Relaxed structures from a DFT study of Si on Hf's site in a stack of amorphous HfO2 between W(110) electrodes with 6.2 more O per nm²

They can include metastable forms and reference structures, such as a clean host or a free molecule. Learned potentials proposed many of the starting structures, and made any amorphous part.

A periodic cell (Hf51O118SiW80), relaxed in r2SCAN:
250
Lattice="10.3903 0 0 -0.9665 10.9352 0 -1.0394 0.0606 28.8357" pbc="T T T"
W 0.015 1.993 0.036
W 7.772 2.538 0.031
W 5.058 3.354 0
W 7.562 5.358 0.033
W 7.04 10.799 0.029
W 2.426 4.027 0.064
W -0.247 4.761 0.283
W 0.742 8.496 2.126
W 3.148 10.56 2.129
W 1.457 0.291 2.176
W 9.204 0.971 2.228
W 6.523 1.655 2.232
W 3.875 2.339 2.173
W 1.234 2.996 2.241
W 6.311 4.377 2.226
W 3.651 5.067 2.224
W 0.989 5.781 2.246
W 8.693 6.476 2.23
W 6.062 7.123 2.175
W 3.419 7.828 2.169
W 8.479 9.164 2.168
W 5.827 9.853 2.155
W 8.945 3.683 2.278
W 5.292 0.656 4.419
W 2.64 1.315 4.447
W 4.837 6.116 4.436
W 2.178 6.806 4.439
W -0.489 7.479 4.449
W 7.254 8.159 4.437
W 4.583 8.862 4.398
W 1.928 9.531 4.428
W -0.731 10.207 4.423
W 7.001 10.897 4.449
W -0.016 2.006 4.483
W 7.715 2.701 4.479
W 5.057 3.381 4.464
W 2.403 4.06 4.459
W -0.264 4.737 4.467
W 7.473 5.423 4.468
W 0.905 5.748 6.642
W 3.415 7.818 6.618
W 0.693 8.526 6.639
W 5.796 9.842 6.617
W 1.428 0.281 6.737
W 9.171 0.96 6.697
W 6.486 1.68 6.678
W 3.81 2.352 6.691
W 1.161 2.994 6.743
W 6.242 4.394 6.744
W 3.618 5.062 6.675
W 6.042 7.117 6.679
W 8.45 9.157 6.696
W 3.116 10.545 6.682
W 8.901 3.726 6.772
W 8.683 6.43 6.767
W 2.107 6.859 8.548
W 5.331 0.671 8.716
W 2.376 4.081 8.83
W 7.025 10.899 8.798
W 7.682 2.714 8.927
W -0.426 7.375 8.947
W 7.251 8.123 8.894
W 4.692 8.731 8.884
W 2.041 9.501 8.938
W -0.579 10.072 8.883
W 2.686 1.278 9.036
W -0.069 2.008 9.049
W 5.059 3.287 9.024
W 7.411 5.429 9.031
W 4.86 6.127 9.006
W -0.124 4.639 9.127
O 3.236 2.871 10.139
O 2.837 5.764 10.067
O 5.319 10.343 10.088
O 7.944 9.671 10.182
O 0.947 0.691 10.267
O 8.497 1.322 10.311
O 8.192 6.99 10.371
O 7.821 4.064 10.509
O 3.374 8.68 10.524
O 0.123 3.261 10.713
O 0.156 6.181 10.668
O 3.273 0.053 10.827
O 5.127 4.078 11.342
Hf 1.954 7.346 11.456
O 0.17 8.731 11.547
Si 4.768 5.696 11.619
Hf 6.634 2.795 11.778
Hf 3.98 10.238 11.889
Hf 7.122 10.568 11.87
O 6.379 0.82 12.008
Hf -1.027 7.234 12.122
Hf 0.662 10.648 12.051
O -0.393 0.268 12.448
O 5.64 9.106 12.429
O 3.314 6.185 12.457
Hf 0.038 2.52 12.581
O 8.392 2.623 12.814
O 2.477 9.06 12.818
O 1.912 1.665 12.92
O 8.099 8.865 12.87
O 5.71 5.983 13.044
O 0.805 6.697 13.116
O 3.605 3.982 13.561
O 0.215 4.207 13.644
O 4.295 0.296 13.685
O 5.868 2.8 13.713
O 8.317 6.493 13.7
Hf 6.461 7.823 13.801
Hf 2.022 5.234 14.087
O 0.38 9.957 14.078
O 7.813 0.146 14.19
Hf 3.481 2.13 14.267
O -0.381 1.557 14.542
Hf 8.811 10.322 14.519
Hf 5.416 4.628 14.659
Hf 2.31 9.763 14.747
Hf 7.96 2.322 14.802
O 7.449 4.291 14.901
O 4.769 8.702 14.911
Hf 9.301 5.431 15.112
O 7.412 8.884 15.326
O 2.042 3.27 15.448
O 3.681 5.595 15.505
O 2.458 0.772 15.691
O 0.905 5.662 15.758
O 6.022 6.626 15.754
O 2.399 8.028 15.832
Hf 5.69 10.277 15.84
O 4.551 3.049 15.895
O -0.896 7.426 16.031
O 6.767 1.4 16.2
O 9.365 3.219 16.211
Hf 0.683 1.91 16.282
O 3.631 10.444 16.399
O -1.425 10.934 16.456
Hf 4.154 7.369 16.637
O 8.323 5.509 16.949
Hf 7.597 7.445 16.956
Hf 0.867 7.339 17.14
Hf 2.966 4.267 17.202
O 0.745 9.474 17.322
O 6.225 9.16 17.423
Hf 3.059 0.052 17.638
Hf 5.555 2.388 17.571
O 2.76 6.265 17.683
O 0.96 3.358 17.754
O 4.973 4.445 17.862
Hf 9.348 4.165 18.098
O 3.571 2.032 18.164
O 7.433 3.186 18.203
O 1.176 0.951 18.262
O 0.139 5.769 18.383
Hf -1.018 10.198 18.415
O 8.744 8.225 18.543
O 5.9 0.563 18.646
O 4.192 8.416 18.633
O 6.622 6.749 18.737
O 7.552 10.96 18.997
O 1.347 7.782 19.149
O 2.55 4.292 19.28
Hf 6.285 4.798 19.393
Hf 5.806 9.711 19.412
O 2.362 10.619 19.562
O -0.68 2.63 19.681
Hf 1.552 2.554 19.699
Hf 7.828 1.836 19.756
O 5.753 2.75 19.839
O 8.286 5.131 19.764
Hf 1.363 5.793 19.994
Hf 2.822 8.543 20.145
Hf 8.171 7.145 20.201
O -0.522 9.938 20.323
Hf 4.725 1.075 20.396
O 6.723 8.553 20.854
O 4.267 9.886 20.88
O 6.965 0.571 21.009
O 3.151 2.225 20.974
O -0.311 6.794 20.996
O 2.897 6.619 21.051
O 0.878 4.094 21.151
O 5.943 5.25 21.25
O 0.891 1.45 21.603
O 7.855 2.918 21.624
O 1.849 9.196 21.865
Hf 0.161 10.275 22.069
Hf -0.54 3.003 22.196
O 7.804 6.902 22.441
O 4.91 1.108 22.474
O 4.162 8.1 22.804
Hf 6.957 1.35 22.943
Hf 7.037 4.9 22.917
Hf 6.158 8.142 22.929
Hf 3.521 10.049 22.895
Hf 2.483 2.293 22.957
Hf 3.361 6.175 23.038
Hf -0.507 6.758 22.991
O -1.204 4.797 23.064
O 8.981 1.288 23.223
O -0.869 8.918 23.162
O 2.684 0.237 23.26
O 5.748 10.14 23.361
O 3.053 4.207 23.463
O 1.452 6.732 23.509
O 5.454 6.149 23.596
O 6.344 3.194 23.692
O 0.651 2.644 23.866
O 3.663 10.147 24.923
O 0.826 0.132 25.009
O 3.069 2.074 25
O -0.819 7.031 25.039
O 6.226 8.178 25.018
O 6.796 1.173 25.124
Hf -0.739 1.407 25.138
O 7.283 5.301 25.165
O 3.361 6.372 25.219
O 1.112 8.979 25.185
Hf -0.958 9.169 25.273
O 7.842 10.438 25.26
Hf 1.862 10.972 25.396
O 8.7 3.153 25.487
O 0.971 4.961 25.559
Hf 2.833 4.028 25.659
O 4.853 4.336 25.715
Hf 1.443 7.023 25.724
Hf 5.774 10.137 25.657
Hf 6.531 3.141 25.766
Hf 5.475 6.34 25.834
Hf -1.142 5.082 26.129
O 0.023 6.633 27.263
O 4.694 7.644 27.346
O 2.736 0.172 27.397
O -0.134 1.006 27.356
O 2.377 2.987 27.443
O 7.233 4.108 27.441
O -0.723 9.101 27.368
O 4.514 10.414 27.42
O 5.172 2.306 27.458
O 2.047 8.266 27.461
O 6.932 9.662 27.478
O -0.342 3.783 27.636
W 1.627 1.307 28.736
W -1.347 7.464 28.72
W 6.37 8.002 28.73
W 3.66 8.805 28.719
W 0.988 9.516 28.741
W -1.733 10.308 28.723
W 4.37 0.631 28.754
W 3.999 6.051 28.801
W 1.373 6.731 28.818

A periodic cell (Hf52O118W80), relaxed in r2SCAN:
250
Lattice="10.3903 0 0 -0.9665 10.9352 0 -1.0394 0.0606 28.8357" pbc="T T T"
W 0.089 1.962 0.024
W 7.856 2.501 0.024
W 7.637 5.319 0.022
W 7.109 10.76 0.023
W 2.495 3.992 0.054
W -0.161 4.726 0.296
W 0.823 8.448 2.126
W 5.904 9.802 2.147
W 3.225 10.511 2.126
W 1.534 0.242 2.168
W 9.286 0.92 2.224
W 6.607 1.604 2.218
W 3.955 2.291 2.16
W 1.316 2.946 2.233
W 6.396 4.33 2.215
W 3.732 5.022 2.213
W 1.072 5.736 2.249
W 8.775 6.43 2.23
W 6.144 7.076 2.171
W 3.496 7.78 2.164
W 8.557 9.117 2.163
W 9.026 3.637 2.277
W 5.381 0.592 4.4
W 2.721 1.258 4.439
W 5.15 3.319 4.442
W 2.495 4.001 4.445
W 4.925 6.062 4.425
W 2.275 6.748 4.441
W -0.4 7.428 4.443
W 7.343 8.104 4.439
W 4.668 8.801 4.403
W 2.012 9.472 4.423
W -0.64 10.147 4.432
W 7.087 10.835 4.442
W 0.066 1.94 4.464
W 7.803 2.64 4.469
W -0.167 4.681 4.472
W 7.567 5.371 4.465
W 3.901 2.27 6.638
W 1.013 5.701 6.634
W 3.512 7.733 6.642
W 0.807 8.432 6.648
W 5.882 9.782 6.622
W 1.51 0.219 6.743
W 9.263 0.908 6.694
W 6.585 1.615 6.659
W 1.246 2.934 6.727
W 6.349 4.331 6.704
W 3.749 5 6.664
W 6.134 7.065 6.689
W 8.553 9.099 6.712
W 3.207 10.483 6.657
W 9.002 3.669 6.768
W 8.795 6.377 6.766
W 2.275 6.685 8.645
W 5.401 0.609 8.695
W 2.449 3.96 8.708
W 2.089 9.403 8.817
W 7.121 10.84 8.793
W 7.764 2.66 8.907
W 5.115 3.233 8.944
W 7.343 8.092 8.901
W 4.779 8.711 8.903
W -0.471 10.015 8.928
W 0.01 1.983 9.05
W 7.564 5.398 8.953
W 4.946 6.018 8.951
W -0.287 7.304 8.965
W 2.807 1.187 9.134
W 0.039 4.619 9.176
O 5.416 10.379 10.134
O 3.358 2.93 10.165
O 7.99 9.631 10.232
O 0.935 0.634 10.279
O 8.557 1.288 10.294
O 8.219 6.903 10.342
O 7.934 4.023 10.476
O 3.301 6.214 10.474
O 3.354 8.896 10.518
O 5.378 4.518 10.662
O 0.163 3.237 10.754
O 0.247 6.31 10.839
O 3.265 0.466 11.119
Hf 1.893 7.667 11.434
Hf 6.59 3.001 11.689
O 0.085 8.745 11.727
Hf 3.923 10.512 11.858
Hf 7.065 10.633 11.851
O 6.354 1.03 12.034
Hf 3.97 5.098 12.063
Hf 0.615 10.699 12.093
Hf 9.167 7.29 12.166
O 9.908 0.309 12.483
O 5.518 9.268 12.485
Hf -0.083 2.537 12.615
O 2.379 9.316 12.789
O 8.237 2.633 12.874
O 2.616 6.495 12.901
O 7.976 8.925 12.902
O 1.726 1.617 13.011
O 2.655 3.97 13.087
O 5.131 3.497 13.155
O 5.226 6.11 13.307
O 7.832 6.512 13.613
O 0.042 6.62 13.589
O 4.282 0.487 13.784
O -0.142 4.152 13.831
Hf 6.215 7.907 13.778
Hf 3.302 2.272 14.172
Hf 1.607 5.331 14.246
O 0.317 9.994 14.152
O 7.766 0.202 14.25
O -0.389 1.527 14.586
Hf 8.745 10.273 14.551
Hf 2.269 9.879 14.777
Hf 8.073 2.242 14.909
O 7.324 4.163 14.914
Hf 5.435 4.828 14.94
Hf 9.089 5.614 14.959
O 4.558 8.764 14.966
O 7.18 8.908 15.309
O 1.953 3.328 15.488
O 3.463 5.552 15.506
O 2.407 0.841 15.691
O 4.571 3.073 15.698
O 2.169 8.071 15.836
O 5.826 6.689 15.902
Hf 5.593 10.319 15.87
O 0.572 5.656 15.964
O -1.083 7.645 15.991
O 6.688 1.438 16.184
Hf 0.625 1.92 16.352
O 9.25 3.029 16.401
O 3.545 10.484 16.462
O -1.523 10.925 16.491
Hf 3.91 7.419 16.656
O 8.22 5.594 16.878
Hf 7.476 7.561 16.982
Hf 2.856 4.292 17.224
Hf 0.637 7.433 17.185
O 0.665 9.573 17.382
Hf 5.489 2.443 17.523
O 6.241 9.319 17.487
Hf 2.988 0.131 17.66
O 4.942 4.512 17.709
O 2.571 6.29 17.715
O 0.901 3.447 17.789
O 3.488 2.154 18.037
Hf 9.262 4.264 18.064
O 7.335 3.286 18.199
O 1.097 1.026 18.298
O -0.022 5.88 18.482
O 8.732 8.263 18.531
Hf -1.086 10.261 18.458
O 5.836 0.651 18.637
O 4.102 8.45 18.556
O 6.565 6.837 18.774
O 8.478 0.135 19.064
O 1.265 7.865 19.163
O 2.54 4.342 19.309
Hf 6.184 4.886 19.368
Hf 5.798 9.82 19.455
O 2.328 10.717 19.577
Hf 1.479 2.635 19.733
O -0.752 2.733 19.694
Hf 7.76 1.956 19.756
O 5.65 2.837 19.807
O 8.172 5.168 19.777
Hf 1.332 5.858 19.978
Hf 2.774 8.601 20.118
Hf 8.159 7.185 20.209
Hf 4.695 1.142 20.42
O -0.587 9.955 20.362
O 6.724 8.622 20.855
O 4.234 9.912 20.868
O 6.889 0.648 20.986
O 3.111 2.278 20.964
O 2.869 6.689 21.026
O -0.338 6.826 21.016
O 0.839 4.151 21.156
O 5.841 5.259 21.246
O 0.855 1.487 21.589
O 7.795 2.966 21.64
O 1.815 9.224 21.854
Hf 0.123 10.295 22.097
Hf -0.579 3.032 22.2
O 7.767 6.906 22.412
O 4.878 1.14 22.484
O 4.145 8.12 22.808
Hf 6.995 4.903 22.886
Hf 6.141 8.163 22.923
Hf 3.497 10.066 22.889
Hf 6.927 1.372 22.956
Hf 2.457 2.317 22.953
Hf 3.345 6.19 23.017
Hf -0.534 6.759 23.006
O -1.244 4.812 23.056
O 2.67 0.261 23.238
O 8.954 1.309 23.207
O -0.896 8.91 23.173
O 5.73 10.162 23.341
O 3.044 4.223 23.453
O 1.433 6.736 23.494
O 5.436 6.163 23.591
O 6.307 3.208 23.698
O 0.627 2.664 23.855
O 0.812 0.126 24.944
O 3.65 10.174 24.913
O 3.04 2.085 24.988
O 6.229 8.192 25
O 6.79 1.179 25.114
Hf -0.744 1.415 25.129
O -0.832 7.033 25.056
O 7.269 5.303 25.155
O 3.354 6.377 25.199
O 1.105 8.984 25.182
Hf -0.967 9.167 25.282
O 7.838 10.452 25.254
Hf 1.844 10.982 25.381
O 8.698 3.155 25.466
O 0.964 4.96 25.545
Hf 2.822 4.039 25.657
O 4.841 4.339 25.725
Hf 1.439 7.02 25.711
Hf 5.787 10.14 25.654
Hf 6.523 3.143 25.766
Hf 5.483 6.334 25.811
Hf -1.16 5.071 26.159
O -0.07 0.98 27.33
O 0.058 6.606 27.268
O 4.745 7.609 27.346
O 2.801 0.136 27.382
O 5.241 2.283 27.446
O 2.443 2.96 27.437
O 7.291 4.085 27.414
O 2.101 8.221 27.446
O -0.661 9.075 27.364
O 4.574 10.378 27.415
O 6.989 9.618 27.468
O -0.292 3.746 27.625
W 1.693 1.266 28.726
W -1.282 7.432 28.727
W 6.442 7.962 28.724
W 3.716 8.768 28.715
W 1.053 9.479 28.731
W -1.663 10.277 28.721
W 4.432 0.587 28.751
W 4.095 3.377 28.83
W 4.079 6.012 28.802
W 1.438 6.687 28.808
